Relaxed structures from a DFT study of a Si dangling bond (backed by two N and one O) near the interface of Si4O5N2 on Si(001)

They can include metastable forms and reference structures, such as a clean host or a free molecule. Learned potentials proposed many of the starting structures, and made any amorphous part.

A reaction's end (H8N22O55Si154), relaxed in r2SCAN:
239
Lattice="11.5491 0 0 0 11.5491 0 -0.5436 -0.5228 28.8671" pbc="T T T"
O 10.903 7.301 0.165
O 3.299 11.319 0.333
O 0.39 11.35 0.304
Si 10.295 11.421 0.502
Si 9.295 3.854 0.575
O 5.139 6.02 0.592
Si 4.565 7.532 0.647
Si 2.188 3.56 0.653
Si 4.938 11.245 0.652
Si 5.181 3.284 0.835
Si 9.46 7.453 1.006
Si 2.266 7.589 1.017
Si 1.839 11.351 1.126
Si 9.555 1.794 1.81
O 5.556 8.071 1.825
Si 5.462 5.238 2.041
Si 1.787 5.526 2.023
Si 9.543 9.583 1.963
Si 5.479 1.459 2.143
Si 1.831 1.829 2.232
Si 9.377 5.522 2.234
Si 5.526 9.654 2.299
Si 1.81 9.421 2.382
Si 7.579 1.721 3.265
Si 11.346 1.86 3.411
Si 7.384 5.603 3.417
Si 11.4 5.561 3.431
Si 7.61 9.65 3.395
Si 3.641 5.561 3.508
Si 11.33 9.455 3.515
Si 3.689 1.723 3.634
Si 3.679 9.559 3.746
Si 7.492 3.649 4.735
Si 7.493 7.607 4.707
Si 7.577 -0.066 4.82
Si 11.35 7.499 4.815
Si 11.357 11.448 4.782
Si 3.693 3.686 4.916
Si 11.373 3.703 4.86
Si 3.69 7.509 4.88
Si 3.635 11.445 5.052
Si 9.402 7.53 6.138
Si 9.472 -0.107 6.193
Si 1.74 3.682 6.237
Si 5.639 3.671 6.215
Si 9.409 3.7 6.163
Si 1.728 7.533 6.19
Si 5.635 7.554 6.186
Si 5.653 11.426 6.221
Si 1.661 11.434 6.253
Si 9.414 5.628 7.541
Si 1.704 9.475 7.535
Si 9.44 9.477 7.51
Si 1.72 1.78 7.612
Si 5.622 1.766 7.593
Si 9.45 1.792 7.571
Si 1.74 5.627 7.578
Si 5.645 5.625 7.552
Si 5.614 9.481 7.551
Si 3.677 1.753 8.92
Si 7.533 1.759 8.943
Si 3.695 5.633 8.914
Si 7.53 5.629 8.949
Si 11.35 5.631 8.925
Si 3.645 9.496 8.869
Si 7.534 9.489 8.909
Si 11.353 9.485 8.903
Si 11.361 1.78 8.958
Si -0.176 -0.162 10.31
Si 3.659 -0.168 10.282
Si 7.522 -0.16 10.319
Si -0.177 3.697 10.292
Si 3.684 3.678 10.258
Si 7.519 3.682 10.275
Si -0.175 7.586 10.271
Si 3.658 7.597 10.251
Si 7.529 7.582 10.279
Si 9.435 3.646 11.615
Si 1.77 3.66 11.631
Si 5.596 3.686 11.628
Si 9.462 7.607 11.626
Si 5.58 7.661 11.607
Si 1.763 -0.171 11.684
Si 5.564 -0.16 11.661
Si 9.455 -0.155 11.68
Si 1.747 7.56 11.651
Si 9.48 5.615 12.839
Si 5.535 5.697 12.847
Si 5.563 1.759 13.015
Si 1.758 5.587 12.959
Si 1.747 1.758 13.053
Si 9.445 1.762 13.051
Si 1.803 9.462 13.076
Si 5.615 9.523 13.109
Si 9.449 9.494 13.072
Si 7.515 5.779 14.039
Si -0.212 5.438 14.242
Si 3.693 5.671 14.311
Si -0.181 1.71 14.434
Si 7.483 1.726 14.376
Si 3.673 1.815 14.433
Si -0.151 9.421 14.396
Si 3.712 9.458 14.524
Si 7.557 9.623 14.513
Si 7.33 3.861 15.279
Si -0.121 7.362 15.521
Si 7.532 7.549 15.593
Si -0.18 -0.234 15.804
Si 3.733 -0.1 15.808
Si -0.259 3.613 15.828
Si 3.614 3.806 15.752
Si 3.732 7.473 15.873
Si 7.628 -0.014 16.049
Si 9.073 3.857 16.736
Si 5.63 4.441 16.801
Si 9.495 7.077 16.771
Si 5.779 6.794 16.945
Si 1.682 6.877 16.928
Si 1.75 0.17 17.027
H 1.733 1.669 17.044
Si 1.702 4.369 17.07
Si 5.583 -0.035 17.291
N 9.292 5.422 17.409
Si 9.688 -0.041 17.471
O 8.311 2.749 17.755
O 1.36 7.841 18.229
O 5.368 10.109 18.181
O 6.061 3.952 18.347
N 5.648 1.35 18.405
N 9.794 7.622 18.408
O 9.498 10.224 18.449
O 10.242 1.115 18.531
O 6.274 6.963 18.506
Si 6.914 2.588 18.593
O 1.969 3.707 18.556
Si 9.708 5.997 18.944
Si 1.85 -0.06 19.364
Si 9.405 8.927 19.409
O 11.135 5.429 19.464
O 3.412 8.663 19.546
Si 4.431 9.932 19.517
N 3.57 -0.11 19.604
Si 1.803 8.368 19.686
Si 4.538 1.335 19.773
Si 7.144 7.054 19.874
Si 10.869 1.314 20.035
N 1.045 1.476 19.951
Si 1.922 3.03 20.037
N 7.812 8.655 19.98
O 7.439 2.287 20.084
N 8.49 5.919 20.121
N 1.191 9.985 20.063
N 3.478 2.515 20.57
O 1.357 7.095 20.68
O 7.563 -0.32 20.788
Si 0.444 5.692 20.823
O 10.378 9.016 20.76
O 5.428 9.658 20.769
O 10.599 -0.015 20.907
O 10.158 2.496 20.896
H 6.158 6.84 20.934
O 1.323 4.287 20.983
Si 7.038 9.725 21.046
Si 7.056 1.167 21.219
Si -0.102 10.19 21.186
N 5.38 1.182 21.298
Si 9.01 5.631 21.729
N 10.744 5.866 22.035
H 2.882 0.52 22.076
Si 3.899 1.571 22.076
O 8.617 4.141 22.211
Si 9.251 2.661 22.255
O 8.004 1.631 22.443
O 8.079 6.653 22.575
O 7.363 9.229 22.566
H 4.73 10.027 22.589
O 0.537 10.377 22.677
O 4.948 10.709 23.232
Si 7.23 7.802 23.314
O 5.626 7.461 23.368
O 3.966 2.037 23.641
O 10.161 2.461 23.566
Si 10.954 6.167 23.723
H 1.254 4.737 23.753
O 10.785 7.754 24.071
H 4.99 10.272 24.088
Si 0.987 10.908 24.172
H 7.079 4.369 24.345
N 0.86 5.478 24.32
O 3.219 8.101 24.346
O 2.474 -0.029 24.413
O 9.645 5.537 24.469
O 0.009 0.553 24.627
Si 4.698 7.511 24.697
Si 3.568 1.065 24.922
Si 10.463 1.684 24.945
N 7.819 7.751 24.924
N 0.862 9.497 25.133
N 7.107 4.95 25.172
Si 8.378 6.087 25.322
Si 10.888 8.766 25.343
O 4.603 6.029 25.374
O 9.766 9.925 25.43
O 4.868 0.33 25.554
O 9.183 0.943 25.61
Si 2.184 8.523 25.552
N 5.363 8.647 25.814
O 10.989 2.799 25.978
Si 1.343 5.571 25.978
Si 7.051 8.843 26.039
N 7.253 10.569 26.04
O 2.983 2.014 26.101
Si 5.732 5.14 26.171
O 1.797 7.102 26.228
Si 8.885 11.031 26.244
O 2.486 4.52 26.43
Si 5.933 -0.062 26.721
O 10.863 7.927 26.721
O 2.956 9.407 26.654
N 5.096 3.67 26.802
N 8.858 6.162 26.948
Si 3.393 3.306 27.017
N -0.006 5.269 27.012
Si 4.444 9.112 27.185
Si -0.406 3.628 27.349
O 6.52 1.302 27.373
O 6.282 6.04 27.416
Si 10.447 6.522 27.428
O 7.437 8.385 27.555
O 9.222 11.016 27.835
N 5.109 10.525 27.923
Si 6.076 2.768 27.954
Si 7.615 6.799 27.952
O 0.713 2.843 28.199
O 4.355 7.876 28.204
O 9.877 3.603 28.319
O 7.418 3.485 28.502
H 1.199 7.312 28.531
N 3.182 2.985 28.73

A reaction's end (H8N22O55Si154), relaxed in r2SCAN:
239
Lattice="11.5491 0 0 0 11.5491 0 -0.5436 -0.5228 28.8671" pbc="T T T"
O 10.898 7.273 0.163
O 0.389 11.343 0.3
O 3.299 11.318 0.327
Si 10.295 11.41 0.505
Si 2.192 3.547 0.646
Si 9.291 3.835 0.572
O 5.143 6.015 0.591
Si 4.941 11.242 0.634
Si 4.564 7.525 0.655
Si 5.192 3.277 0.821
Si 9.454 7.436 1.003
Si 2.263 7.581 1.014
Si 1.84 11.344 1.121
Si 9.554 1.782 1.812
O 5.543 8.061 1.844
Si 5.463 5.227 2.037
Si 1.784 5.516 2.015
Si 9.544 9.569 1.958
Si 5.481 1.452 2.133
Si 1.832 1.821 2.229
Si 9.366 5.507 2.231
Si 5.526 9.652 2.292
Si 1.812 9.415 2.379
Si 7.578 1.715 3.263
Si 11.348 1.855 3.409
Si 7.379 5.597 3.419
Si 11.396 5.552 3.423
Si 7.61 9.645 3.389
Si 3.639 5.553 3.501
Si 11.331 9.448 3.511
Si 3.692 1.72 3.627
Si 3.68 9.56 3.741
Si 7.49 3.643 4.734
Si 7.491 7.604 4.703
Si 7.577 -0.072 4.816
Si 11.349 7.492 4.808
Si 11.357 11.444 4.778
Si 3.693 3.681 4.912
Si 11.373 3.699 4.856
Si 3.691 7.506 4.871
Si 3.636 11.444 5.049
Si 9.402 7.528 6.133
Si 9.472 -0.108 6.189
Si 1.74 3.68 6.233
Si 5.637 3.669 6.213
Si 9.409 3.697 6.16
Si 1.729 7.53 6.182
Si 5.634 7.553 6.181
Si 1.661 11.433 6.249
Si 5.652 11.424 6.218
Si 5.644 5.624 7.548
Si 9.415 5.627 7.537
Si 1.705 9.473 7.529
Si 5.613 9.479 7.547
Si 9.441 9.476 7.504
Si 1.719 1.779 7.608
Si 5.621 1.765 7.59
Si 9.451 1.791 7.567
Si 1.741 5.626 7.573
Si 3.675 1.754 8.917
Si 7.533 1.76 8.939
Si 3.694 5.634 8.91
Si 7.529 5.63 8.944
Si 11.351 5.632 8.92
Si 3.644 9.497 8.865
Si 7.535 9.49 8.904
Si 11.354 9.485 8.898
Si 11.361 1.781 8.954
Si 3.659 7.598 10.247
Si -0.175 -0.16 10.306
Si 3.658 -0.167 10.278
Si 7.523 -0.158 10.314
Si -0.175 3.699 10.288
Si 3.683 3.679 10.256
Si 7.519 3.684 10.271
Si -0.174 7.588 10.265
Si 7.531 7.584 10.273
Si 1.77 3.663 11.631
Si 5.596 3.69 11.625
Si 9.437 3.651 11.61
Si 1.747 7.564 11.648
Si 9.463 7.609 11.62
Si 5.582 7.665 11.601
Si 1.763 -0.167 11.681
Si 5.564 -0.156 11.656
Si 9.456 -0.151 11.675
Si 9.483 5.619 12.836
Si 5.539 5.703 12.841
Si 5.562 1.763 13.011
Si 9.447 1.768 13.045
Si 1.758 5.593 12.956
Si 1.747 1.76 13.053
Si 1.804 9.467 13.074
Si 5.616 9.528 13.103
Si 9.45 9.497 13.065
Si 7.518 5.785 14.035
Si -0.21 5.446 14.243
Si 3.697 5.681 14.303
Si -0.183 1.716 14.434
Si 7.485 1.735 14.369
Si 3.674 1.814 14.433
Si -0.154 9.428 14.392
Si 3.714 9.466 14.52
Si 7.559 9.631 14.504
Si 7.337 3.868 15.277
Si -0.123 7.373 15.52
Si 7.532 7.558 15.585
Si 3.621 3.814 15.738
Si -0.188 -0.229 15.803
Si 3.727 -0.098 15.815
Si -0.252 3.621 15.829
Si 3.736 7.482 15.869
Si 7.63 -0.005 16.037
Si 9.081 3.871 16.734
Si 5.633 4.451 16.794
Si 9.491 7.095 16.77
Si 5.783 6.805 16.942
Si 1.684 6.892 16.924
Si 1.736 0.166 17.029
H 1.729 1.666 17.037
Si 1.717 4.383 17.057
Si 5.594 -0.038 17.283
N 9.293 5.438 17.403
Si 9.678 -0.036 17.473
O 8.324 2.771 17.766
O 1.359 7.856 18.225
O 5.426 10.092 18.167
O 6.058 3.96 18.341
N 5.679 1.351 18.402
N 9.776 7.639 18.412
O 10.228 1.115 18.539
O 2.02 3.726 18.54
O 6.285 6.978 18.501
O 9.469 10.236 18.456
Si 6.923 2.604 18.59
Si 9.704 6.011 18.94
Si 1.861 -0.047 19.371
Si 9.392 8.941 19.421
N 3.597 -0.102 19.469
O 11.137 5.45 19.452
O 3.428 8.671 19.514
Si 4.452 9.938 19.484
Si 1.819 8.383 19.678
Si 4.555 1.312 19.75
N 1.046 1.51 19.911
Si 7.14 7.058 19.879
Si 10.878 1.328 20.031
Si 1.932 3.044 20.014
N 7.805 8.658 20.015
O 7.424 2.314 20.094
N 8.487 5.92 20.117
N 1.215 9.994 20.084
N 3.488 2.505 20.562
O 1.368 7.109 20.673
O 7.576 -0.312 20.799
Si 0.451 5.711 20.808
O 10.381 9.037 20.758
O 5.408 9.716 20.775
O 10.64 0.005 20.924
O 10.156 2.502 20.9
H 6.144 6.83 20.927
O 1.337 4.309 20.951
Si 7.011 9.74 21.056
Si 7.059 1.176 21.213
Si -0.087 10.194 21.198
N 5.379 1.138 21.311
Si 9.013 5.647 21.725
O 2.785 0.386 21.952
Si 3.896 1.587 22.038
N 10.751 5.874 22.024
O 8.625 4.157 22.221
Si 9.247 2.67 22.257
O 7.99 1.65 22.446
H 2.941 -0.363 22.533
O 8.089 6.692 22.553
O 7.289 9.266 22.596
O 0.512 10.337 22.715
H 1.052 2.726 23.052
Si 7.213 7.812 23.313
O 5.623 7.427 23.369
H 1.632 2.714 23.515
O 3.975 1.956 23.624
O 10.152 2.437 23.567
H 1.257 4.765 23.739
Si 10.951 6.173 23.715
O 10.772 7.757 24.065
Si 0.967 10.875 24.208
H 7.061 4.38 24.321
N 0.855 5.493 24.315
O 2.496 -0.117 24.449
O 3.209 8.098 24.352
O 9.64 5.536 24.454
O 0.027 0.547 24.661
Si 4.691 7.51 24.692
Si 3.581 1.012 24.931
N 7.822 7.744 24.917
Si 10.458 1.669 24.951
N 7.097 4.948 25.156
N 0.854 9.471 25.166
Si 8.373 6.08 25.312
O 4.908 0.245 25.441
O 4.586 6.021 25.368
Si 10.879 8.744 25.353
O 9.772 9.913 25.439
O 9.179 0.923 25.608
Si 2.183 8.499 25.571
N 5.366 8.613 25.827
O 10.973 2.789 25.982
Si 1.339 5.552 25.972
Si 7.049 8.822 26.037
N 7.262 10.544 26.032
O 3.026 1.958 26.115
Si 5.723 5.139 26.158
O 1.811 7.073 26.247
Si 8.885 11.014 26.25
O 2.467 4.465 26.387
Si 5.929 -0.093 26.673
O 10.857 7.896 26.722
O 2.952 9.38 26.674
N 5.092 3.665 26.786
N 8.854 6.137 26.94
Si 3.397 3.287 27.009
N -0.003 5.248 27.013
Si 4.448 9.095 27.184
O 6.483 1.292 27.307
Si -0.402 3.61 27.354
O 6.279 6.027 27.409
Si 10.441 6.493 27.427
O 7.448 8.369 27.552
O 9.216 11.012 27.841
Si 6.075 2.751 27.926
Si 7.613 6.781 27.946
N 5.099 10.527 27.896
O 0.723 2.817 28.188
O 4.373 7.878 28.225
O 9.895 3.597 28.343
O 7.433 3.443 28.466
H 1.192 7.309 28.531
N 3.187 2.979 28.722

A reaction's end (H8N22O55Si154), relaxed in HSE06:
239
Lattice="11.5491 0 0 0 11.5491 0 -0.5436 -0.5228 28.8671" pbc="T T T"
O 10.911 7.286 0.169
O 0.391 11.339 0.336
O 3.302 11.305 0.354
Si 10.3 11.405 0.532
Si 9.298 3.821 0.585
O 5.148 6.016 0.619
Si 2.198 3.546 0.657
Si 4.569 7.524 0.686
Si 4.941 11.231 0.651
Si 5.181 3.277 0.832
Si 9.471 7.435 1.008
Si 2.27 7.571 1.047
Si 1.845 11.338 1.146
Si 9.564 1.777 1.837
O 5.551 8.059 1.869
Si 1.794 5.506 2.041
Si 9.551 9.564 1.98
Si 5.48 1.45 2.143
Si 5.463 5.223 2.056
Si 1.843 1.82 2.244
Si 9.377 5.503 2.237
Si 5.528 9.648 2.314
Si 1.814 9.41 2.402
Si 7.58 1.711 3.274
Si 11.358 1.852 3.425
Si 11.401 5.546 3.439
Si 7.388 5.592 3.429
Si 7.615 9.641 3.405
Si 3.644 5.55 3.523
Si 11.334 9.444 3.532
Si 3.698 1.716 3.643
Si 3.683 9.555 3.761
Si 7.495 3.638 4.744
Si 7.496 7.598 4.714
Si 7.58 -0.074 4.828
Si 11.352 7.485 4.823
Si 11.362 11.441 4.792
Si 3.698 3.676 4.928
Si 11.377 3.695 4.872
Si 3.693 7.502 4.889
Si 3.638 11.442 5.065
Si 9.404 7.523 6.144
Si 9.476 -0.111 6.199
Si 1.744 3.677 6.246
Si 5.644 3.665 6.225
Si 9.412 3.692 6.171
Si 1.731 7.525 6.197
Si 5.638 7.548 6.193
Si 5.657 11.42 6.229
Si 1.663 11.43 6.262
Si 9.416 5.622 7.546
Si 1.706 9.469 7.539
Si 9.443 9.473 7.511
Si 1.72 1.776 7.619
Si 5.625 1.761 7.6
Si 9.453 1.787 7.577
Si 1.742 5.622 7.586
Si 5.647 5.62 7.558
Si 5.616 9.476 7.556
Si 3.677 1.75 8.924
Si 7.535 1.756 8.947
Si 3.696 5.631 8.919
Si 11.351 5.629 8.93
Si 3.646 9.494 8.871
Si 7.538 9.488 8.909
Si 11.354 9.483 8.905
Si 11.362 1.777 8.964
Si 7.532 5.628 8.952
Si -0.177 -0.164 10.313
Si 3.657 -0.17 10.284
Si 7.524 -0.163 10.319
Si -0.176 3.695 10.296
Si 3.683 3.676 10.26
Si 7.521 3.68 10.275
Si -0.176 7.586 10.271
Si 3.658 7.597 10.252
Si 7.532 7.583 10.277
Si 9.435 3.646 11.615
Si 1.77 3.662 11.634
Si 5.597 3.685 11.624
Si 9.461 7.611 11.625
Si 5.583 7.666 11.602
Si 1.762 -0.17 11.686
Si 5.565 -0.16 11.658
Si 9.454 -0.154 11.681
Si 1.746 7.564 11.651
Si 9.48 5.619 12.834
Si 5.538 5.699 12.832
Si 5.564 1.76 13.009
Si 1.756 5.593 12.957
Si 1.745 1.759 13.055
Si 9.441 1.764 13.05
Si 1.801 9.464 13.078
Si 5.615 9.525 13.105
Si 9.445 9.497 13.072
Si 7.512 5.781 14.028
Si -0.215 5.449 14.239
Si 3.701 5.68 14.294
Si -0.187 1.717 14.433
Si 7.479 1.73 14.375
Si 3.675 1.814 14.426
Si -0.157 9.427 14.395
Si 3.714 9.461 14.52
Si 7.553 9.63 14.51
Si 7.327 3.868 15.274
Si -0.129 7.371 15.523
Si 7.526 7.548 15.576
Si 3.619 3.815 15.723
Si -0.192 -0.227 15.802
Si 3.734 -0.098 15.806
Si -0.27 3.626 15.818
Si 3.743 7.473 15.86
Si 7.614 -0.007 16.049
Si 9.062 3.872 16.739
Si 5.624 4.45 16.788
Si 9.478 7.086 16.766
Si 5.787 6.8 16.946
Si 1.691 6.885 16.907
Si 1.745 0.19 17.005
H 1.728 1.689 16.998
Si 1.706 4.383 17.023
Si 5.572 -0.03 17.308
N 9.282 5.436 17.412
Si 9.67 -0.031 17.47
O 8.294 2.764 17.756
O 1.391 7.84 18.218
O 5.362 10.125 18.207
O 6.038 3.952 18.331
N 5.642 1.354 18.415
N 9.744 7.647 18.402
O 9.459 10.243 18.45
O 10.225 1.122 18.533
O 1.992 3.714 18.503
O 6.297 6.981 18.5
Si 6.898 2.599 18.592
Si 9.683 6.026 18.944
Si 1.845 -0.043 19.339
Si 9.377 8.951 19.416
O 11.119 5.481 19.455
Si 4.427 9.957 19.548
N 3.556 -0.091 19.596
O 3.419 8.683 19.556
Si 1.815 8.389 19.67
Si 4.535 1.334 19.784
N 1.041 1.501 19.912
Si 7.137 7.075 19.887
Si 10.868 1.325 20.024
Si 1.935 3.039 19.971
N 7.796 8.678 20.023
N 1.19 10.001 20.037
O 7.414 2.306 20.088
N 8.484 5.94 20.133
N 3.478 2.535 20.55
O 1.354 7.13 20.67
O 10.378 9.041 20.743
O 7.552 -0.299 20.836
Si 0.436 5.745 20.801
O 5.406 9.718 20.81
O 10.628 0.001 20.907
O 10.162 2.49 20.916
O 1.325 4.327 20.899
H 6.135 6.848 20.931
Si 7.006 9.748 21.082
Si 7.03 1.193 21.226
Si -0.089 10.197 21.173
N 5.355 1.18 21.319
Si 9.019 5.659 21.738
N 10.76 5.882 22.036
H 2.911 0.52 22.075
Si 3.864 1.627 22.081
O 8.648 4.162 22.221
Si 9.24 2.668 22.265
O 7.972 1.673 22.45
H 1.383 3.474 22.361
O 8.088 6.696 22.561
O 7.297 9.262 22.611
O 0.548 10.372 22.666
H 0.731 2.304 23.094
O 1.541 2.819 23.062
Si 7.216 7.812 23.328
O 5.633 7.422 23.384
O 10.154 2.413 23.573
O 4.112 1.968 23.654
Si 10.968 6.169 23.734
H 1.064 4.54 23.937
O 10.818 7.751 24.087
Si 1.014 10.892 24.161
H 7.069 4.38 24.346
N 0.851 5.453 24.336
O 2.509 -0.044 24.36
O 9.634 5.548 24.442
O 3.231 8.085 24.357
O 0.038 0.551 24.612
Si 4.707 7.501 24.709
Si 3.613 1.031 24.91
N 7.825 7.746 24.929
Si 10.463 1.649 24.969
N 0.886 9.492 25.134
N 7.113 4.948 25.178
Si 8.382 6.088 25.319
O 4.611 6.018 25.389
Si 10.918 8.754 25.364
O 4.891 0.209 25.47
O 9.791 9.902 25.47
O 9.199 0.898 25.63
Si 2.201 8.501 25.558
N 5.374 8.602 25.851
O 10.977 2.773 25.994
Si 1.343 5.55 25.985
O 3.059 1.963 26.112
Si 7.052 8.818 26.055
N 7.268 10.537 26.058
Si 5.742 5.137 26.181
O 1.801 7.078 26.223
Si 8.895 10.995 26.279
O 2.473 4.474 26.417
Si 5.921 -0.106 26.689
O 10.896 7.902 26.731
O 2.96 9.366 26.676
N 5.104 3.671 26.81
N 8.877 6.154 26.941
Si 3.407 3.287 27.011
N 0.005 5.242 27.036
Si 4.45 9.084 27.202
O 6.465 1.282 27.323
Si -0.403 3.605 27.366
O 6.306 6.018 27.433
Si 10.462 6.503 27.435
O 7.458 8.365 27.565
Si 6.07 2.74 27.944
N 5.101 10.511 27.92
O 9.224 11.002 27.868
Si 7.637 6.782 27.952
O 0.71 2.817 28.218
O 9.88 3.581 28.336
O 4.362 7.878 28.254
O 7.427 3.411 28.506
H 1.214 7.284 28.556
N 3.185 2.978 28.727

A reaction's end (H8N22O55Si154), relaxed in HSE06:
239
Lattice="11.5491 0 0 0 11.5491 0 -0.5436 -0.5228 28.8671" pbc="T T T"
O 10.916 7.257 0.147
O 0.395 11.328 0.311
O 3.303 11.292 0.324
Si 10.303 11.395 0.507
Si 2.217 3.527 0.638
Si 9.298 3.804 0.557
O 5.141 6.005 0.59
Si 4.946 11.228 0.603
Si 4.575 7.518 0.656
Si 5.184 3.257 0.787
Si 9.476 7.418 0.986
Si 2.278 7.559 1.025
Si 1.849 11.325 1.12
Si 9.573 1.764 1.817
O 5.561 8.05 1.837
Si 5.463 5.203 2.022
Si 1.813 5.491 2.023
Si 9.562 9.548 1.957
Si 5.488 1.438 2.113
Si 1.856 1.803 2.228
Si 9.381 5.485 2.214
Si 5.541 9.642 2.274
Si 1.822 9.398 2.38
Si 7.587 1.694 3.253
Si 11.368 1.836 3.408
Si 11.41 5.526 3.415
Si 7.39 5.572 3.404
Si 7.623 9.624 3.381
Si 3.658 5.534 3.508
Si 11.343 9.428 3.514
Si 3.713 1.698 3.625
Si 3.699 9.543 3.732
Si 7.503 3.621 4.728
Si 7.503 7.58 4.694
Si 11.363 7.466 4.804
Si 11.372 11.424 4.777
Si 7.59 11.457 4.809
Si 3.711 3.659 4.913
Si 11.387 3.678 4.856
Si 3.709 7.49 4.869
Si 3.653 11.423 5.047
Si 9.414 7.504 6.128
Si 5.655 3.647 6.215
Si 1.756 3.659 6.233
Si 9.421 3.675 6.157
Si 1.743 7.508 6.179
Si 5.651 7.531 6.181
Si 1.676 11.411 6.246
Si 5.67 11.401 6.217
Si 9.485 11.42 6.185
Si 9.428 5.604 7.536
Si 1.717 9.451 7.527
Si 5.629 9.458 7.548
Si 9.454 9.453 7.5
Si 5.638 1.741 7.591
Si 1.732 1.756 7.607
Si 9.463 1.768 7.566
Si 1.755 5.605 7.574
Si 5.66 5.603 7.55
Si 3.689 1.729 8.915
Si 7.548 1.736 8.941
Si 3.708 5.612 8.912
Si 7.545 5.609 8.949
Si 11.364 5.61 8.924
Si 3.658 9.475 8.862
Si 7.551 9.468 8.905
Si 11.367 9.464 8.896
Si 11.374 1.756 8.954
Si 3.67 7.579 10.247
Si -0.164 -0.184 10.309
Si 7.538 -0.183 10.319
Si -0.163 3.673 10.291
Si 3.696 3.654 10.253
Si 7.536 3.659 10.274
Si -0.163 7.569 10.27
Si 7.545 7.564 10.279
Si 3.67 11.358 10.279
Si 1.784 3.638 11.63
Si 9.451 3.621 11.619
Si 5.609 3.662 11.62
Si 5.592 7.647 11.602
Si 9.476 7.594 11.631
Si 1.775 -0.192 11.684
Si 5.576 -0.181 11.658
Si 9.469 -0.176 11.684
Si 1.76 7.544 11.652
Si 9.496 5.596 12.835
Si 5.542 5.676 12.828
Si 5.576 1.738 13.012
Si 1.769 5.569 12.955
Si 1.763 1.736 13.056
Si 9.459 1.737 13.062
Si 1.817 9.445 13.083
Si 5.628 9.507 13.111
Si 9.461 9.481 13.086
Si 7.52 5.761 14.016
Si -0.198 5.423 14.243
Si 3.709 5.65 14.299
Si -0.161 1.69 14.444
Si 7.489 1.702 14.383
Si 3.69 1.792 14.436
Si -0.136 9.408 14.41
Si 3.728 9.443 14.532
Si 7.563 9.616 14.525
Si 7.337 3.849 15.262
Si -0.113 7.343 15.53
Si 7.534 7.522 15.571
Si 3.625 3.79 15.741
Si -0.148 -0.247 15.828
Si 3.76 -0.114 15.828
Si -0.249 3.601 15.828
Si 3.749 7.446 15.861
Si 7.622 -0.021 16.081
Si 9.072 3.838 16.724
Si 5.641 4.416 16.791
Si 9.486 7.051 16.757
Si 5.793 6.767 16.936
Si 1.704 6.858 16.924
Si 1.787 0.18 17.05
H 1.76 1.678 17.03
Si 1.719 4.353 17.063
Si 5.572 -0.047 17.369
N 9.293 5.4 17.411
Si 9.701 -0.034 17.478
O 8.283 2.701 17.696
O 1.416 7.827 18.227
O 6.059 3.907 18.333
O 5.313 10.11 18.257
N 9.749 7.621 18.391
O 9.47 10.234 18.449
O 10.282 1.118 18.533
N 5.634 1.305 18.513
O 1.997 3.695 18.549
O 6.295 6.95 18.495
Si 6.914 2.547 18.587
Si 9.7 5.998 18.939
Si 1.875 -0.053 19.398
Si 9.377 8.93 19.396
O 11.135 5.456 19.457
O 3.419 8.657 19.62
Si 4.423 9.929 19.624
Si 1.811 8.371 19.689
N 3.563 -0.12 19.779
Si 4.539 1.29 19.927
Si 7.149 7.051 19.869
Si 10.918 1.326 20.032
N 1.096 1.49 19.965
O 7.548 2.282 20.044
Si 1.957 3.056 20.044
N 7.794 8.656 20.003
N 1.181 9.984 20.037
N 8.49 5.917 20.12
N 3.526 2.581 20.593
O 1.349 7.113 20.682
O 10.362 9.024 20.73
O 7.551 -0.324 20.805
Si 0.447 5.714 20.812
O 10.627 -0.003 20.891
O 10.242 2.513 20.91
H 6.146 6.814 20.915
O 5.425 9.69 20.864
O 1.351 4.327 20.952
Si 7.029 9.723 21.085
Si 7.155 1.197 21.198
Si -0.11 10.18 21.157
N 5.489 1.339 21.381
Si 9.025 5.638 21.725
H 5.237 4.587 21.823
N 10.753 5.876 22.023
Si 4.453 2.509 22.099
O 8.668 4.137 22.202
Si 9.329 2.672 22.264
O 8.104 1.623 22.422
O 5.069 3.951 22.519
O 8.08 6.662 22.549
O 7.349 9.244 22.607
O 0.509 10.33 22.651
H 0.983 2.704 23.043
H 1.678 2.638 23.296
Si 7.232 7.793 23.319
O 5.643 7.417 23.357
O 3.885 1.94 23.503
O 10.212 2.441 23.585
H 1.19 4.678 23.748
Si 10.955 6.162 23.715
O 10.784 7.739 24.069
Si 1.003 10.85 24.129
O 2.512 -0.107 24.247
H 7.004 4.434 24.279
N 0.852 5.457 24.297
O 3.232 8.058 24.326
O 9.639 5.525 24.436
O 0.05 0.501 24.627
Si 4.712 7.489 24.681
Si 3.592 0.987 24.793
N 7.831 7.726 24.917
Si 10.501 1.63 24.95
N 0.886 9.452 25.107
N 7.108 4.933 25.152
O 4.913 0.22 25.345
Si 8.38 6.064 25.305
Si 10.911 8.734 25.348
O 4.61 6.013 25.371
Si 2.198 8.462 25.529
O 9.791 9.884 25.465
O 9.214 0.891 25.596
N 5.376 8.597 25.816
Si 1.345 5.515 25.948
O 3.068 1.92 26.023
O 11.018 2.733 25.995
Si 7.056 8.808 26.032
N 7.27 10.528 26.018
Si 5.739 5.124 26.155
O 1.817 7.038 26.204
Si 8.896 10.994 26.253
O 2.463 4.417 26.352
Si 5.907 -0.109 26.605
O 2.954 9.338 26.642
O 10.903 7.876 26.711
N 5.098 3.651 26.768
Si 3.406 3.235 26.949
N 8.875 6.135 26.926
N 0.007 5.219 26.999
O 6.452 1.274 27.248
Si 4.447 9.075 27.164
Si -0.397 3.584 27.352
O 6.306 5.993 27.417
Si 10.464 6.477 27.413
O 7.45 8.351 27.544
O 9.216 11.001 27.847
Si 6.07 2.722 27.897
Si 7.634 6.768 27.933
N 5.081 10.525 27.852
O 0.7 2.802 28.225
O 4.376 7.878 28.229
O 9.876 3.576 28.306
O 7.428 3.378 28.473
H 1.214 7.266 28.536
N 3.188 2.937 28.672
